Relaxed structures: P-3m1 CaZn2As2(0001) on P-3m1 SrZn2As2(0001)

1 cell of CaZn2As2(0001) on 1 of SrZn2As2(0001), with [1-210] along [11-20]; the film is strained by +1.7% and +1.7% in the plane and −0.8% along its normal. The learned potential PET-MAD placed the film on the substrate, for up to three pairs of terminations. DFT then relaxed up to 6 Å on each side of the interface, with the rest of the substrate held and the rest of the film rigid, and the same atoms of each slab alone.

The interface (16 As, 4 Ca, 4 Sr and 16 Zn atoms), relaxed in r2SCAN+rVV10:
40
Lattice="4.2022 0 0 -2.1011 3.6392 0 0 0 67.2" pbc="T T F"
Zn 2.1 1.214 6.508
As -0.003 2.425 6.855
Sr 0 0.004 8.962
As 2.101 1.213 10.932
Zn 0 2.426 11.652
Zn 2.101 1.213 13.521
As 0 2.426 14.241
Sr 0 0 16.21
As 2.101 1.213 18.179
Zn 0 2.426 18.899
Zn 2.101 1.213 20.768
As 0 2.426 21.488
Sr 0 0 23.457
As 2.101 1.213 25.426
Zn 0 2.426 26.146
Zn 2.101 1.213 28.015
As -0.002 2.425 28.733
Sr 4.198 0 30.693
As 2.096 1.212 32.651
Zn -0.004 2.424 33.389
Zn 2.101 1.212 35.217
As -0.003 2.424 35.962
Ca 2.092 3.636 37.731
As 2.094 1.208 39.505
Zn -0.006 2.422 40.254
Zn 2.095 1.209 42.073
As -0.006 2.422 42.829
Ca 2.095 3.635 44.617
As 2.095 1.209 46.404
Zn -0.006 2.422 47.16
Zn 2.095 1.209 48.98
As -0.006 2.422 49.736
Ca 2.095 3.635 51.523
As 2.095 1.209 53.311
Zn -0.006 2.422 54.067
Zn 2.095 1.209 55.886
As -0.007 2.422 56.633
Ca 4.193 0.001 58.417
As 2.092 1.206 60.34
Zn -0.007 2.422 60.692

The strained slab of P-3m1 CaZn2As2(0001) alone (8 As, 4 Ca and 8 Zn atoms), relaxed in r2SCAN+rVV10:
20
Lattice="4.2022 0 0 -2.1011 3.6392 0 0 0 38.4" pbc="T T F"
Zn 2.092 1.211 6.579
As -0.01 2.424 6.925
Ca 2.091 3.637 8.852
As 2.093 1.208 10.636
Zn -0.006 2.422 11.382
Zn 2.095 1.209 13.202
As -0.006 2.422 13.958
Ca 2.095 3.635 15.745
As 2.095 1.209 17.533
Zn -0.006 2.422 18.289
Zn 2.095 1.209 20.108
As -0.006 2.422 20.864
Ca 2.095 3.635 22.652
As 2.095 1.209 24.439
Zn -0.006 2.422 25.195
Zn 2.095 1.209 27.015
As -0.007 2.422 27.762
Ca 4.193 0.001 29.545
As 2.092 1.206 31.468
Zn -0.007 2.422 31.821
